Relaxed point defects in Mg3UN4 (P2/c)

Each is one defect in a periodic cell, named by the atoms that it adds and removes. Nearby atoms may have rearranged, and its site needn't be the most stable one. Unless it was free, the lattice is the bulk crystal's, which may come from another functional.

One interstitial H atom (HMg18N24U6, net moment 1 μB), relaxed in r2SCAN with the lattice free:
49
Lattice="5.5121 6.3601 0.0406 -2.0688 6.3833 5.3337 12.4193 12.7489 10.7345" pbc="T T T"
Mg 5.013 7.136 1.62
N 3.004 3.878 2.611
N 3.103 7.184 2.635
N 5.958 8.817 2.694
Mg 3.961 5.679 4.029
Mg 1.212 7.155 3.963
Mg 3.916 8.715 4.042
U 6.734 10.434 4.003
N 1.979 8.84 5.298
N 7.481 8.839 5.309
N 4.931 10.248 5.339
N 7.584 11.896 5.283
N -0.729 7.176 5.361
N 4.816 7.191 5.403
U 0.178 8.641 6.619
Mg 5.673 11.93 6.649
U 5.682 8.633 6.671
Mg 2.933 10.413 6.678
Mg 8.436 10.383 6.674
Mg 8.423 13.393 6.669
N 6.551 13.558 7.939
N 6.433 10.234 7.969
N 12.059 13.531 7.986
N 3.781 11.93 8.093
N 9.271 11.915 8.056
N 9.395 15.231 8.051
Mg 7.414 12.062 9.337
Mg 10.054 13.558 9.315
Mg 7.411 15.084 9.336
Mg 4.685 13.544 9.366
Mg 12.919 15.029 9.367
U 10.173 16.834 9.376
U 15.658 16.802 9.351
H 11.688 12.821 10.537
N 11.049 18.288 10.647
N 8.272 13.563 10.719
N 10.908 15.224 10.688
N 8.371 16.634 10.702
N 13.878 16.616 10.731
N 16.605 18.364 10.745
U 9.128 15.019 12.023
Mg 11.908 16.771 12.018
Mg 9.126 18.308 12.038
Mg 11.91 19.799 12.035
Mg 14.651 18.318 12.065
N 9.913 16.65 13.338
N 12.829 21.518 13.341
N 12.769 18.27 13.412
Mg 10.942 18.362 14.575
